Relaxed point defects in Cd3Se2S (Cc)

Each is one defect in a periodic cell, named by the atoms that it adds and removes. Nearby atoms may have rearranged, and its site needn't be the most stable one. Unless it was free, the lattice is the bulk crystal's, which may come from another functional.

One interstitial Ni atom (Cd36NiS12Se24), relaxed in r2SCAN+rVV10 with the lattice free:
73
Lattice="-8.6281 -6.3046 -6.9178 0.0367 -12.7918 0.1226 -4.8384 -12.9108 14.0188" pbc="T T T"
Cd -8.591 -18.167 -6.779
Cd -6.168 -13.742 -3.38
Cd -6.079 -5.279 -3.363
Cd -9.826 -15.985 -3.327
Cd -9.783 -11.634 -3.27
Cd -6.175 -9.627 -3.313
Se -3.688 -13.837 -2.46
S -7.374 -11.697 -2.466
Se -3.681 -9.533 -2.501
Se -7.382 -7.416 -2.52
S -3.68 -5.315 -2.527
Se -7.343 -15.915 -2.437
Cd -3.707 -5.388 0.016
Cd -11.004 -18.058 0.07
Cd -10.964 -13.74 0.145
Cd -7.374 -11.757 0.077
Cd -3.689 -9.524 0.133
Cd -7.253 -20.225 0.243
Cd -7.354 -15.878 0.204
Cd -3.604 -13.851 0.179
Cd -0.065 -3.2 0.204
Cd -11.059 -22.195 0.336
S -1.21 -13.87 1.048
S -8.574 -13.797 1.007
Se -4.897 -11.707 1.003
Se -1.181 -9.663 0.956
S -4.892 -7.437 0.953
Se -1.249 -5.397 1.008
Se -8.545 -22.368 1.109
Se -8.55 -18.077 1.058
Se -4.859 -16.005 1.06
Cd -4.862 -20.202 3.619
Cd -12.238 -16.192 3.573
Cd -8.573 -13.84 3.551
Cd -1.195 -13.829 3.6
Cd -4.777 -11.785 3.645
Cd -12.159 -24.66 3.736
Cd -8.475 -22.578 3.737
Cd -8.492 -18.14 3.693
Cd -4.887 -16.087 3.704
Cd -12.04 -20.58 4.012
S -2.376 -11.756 4.447
Se -6.033 -9.606 4.444
Se -2.424 -7.496 4.431
S -6.081 -18.17 4.536
Se -9.778 -15.994 4.506
Se -6.112 -13.889 4.501
S -9.766 -24.591 4.57
Se -2.403 -15.962 4.598
Se -9.56 -20.357 4.678
Cd -9.834 -24.616 7.112
Cd -6.101 -18.213 7.078
Cd -9.813 -15.946 7.144
Cd -13.373 -26.714 7.229
Cd -6.089 -22.317 7.198
Cd -6.076 -13.852 7.158
Cd -9.641 -20.323 7.317
S -3.662 -13.729 7.906
Se -3.614 -9.594 7.875
Se -7.36 -24.483 8.02
Se -10.988 -18.16 8.005
Se -3.627 -18.107 8.03
Se -7.312 -16.041 7.982
S -10.985 -26.663 8.091
Se -11.011 -22.45 8.066
S -7.243 -20.245 8.096
Ni -4.406 -12.575 9.537
Cd -7.276 -20.277 10.644
Cd -7.338 -16.137 10.612
Cd -7.26 -24.617 10.656
Se -4.793 -20.477 11.514
S -4.939 -11.821 11.452
Se -4.885 -16.286 11.594
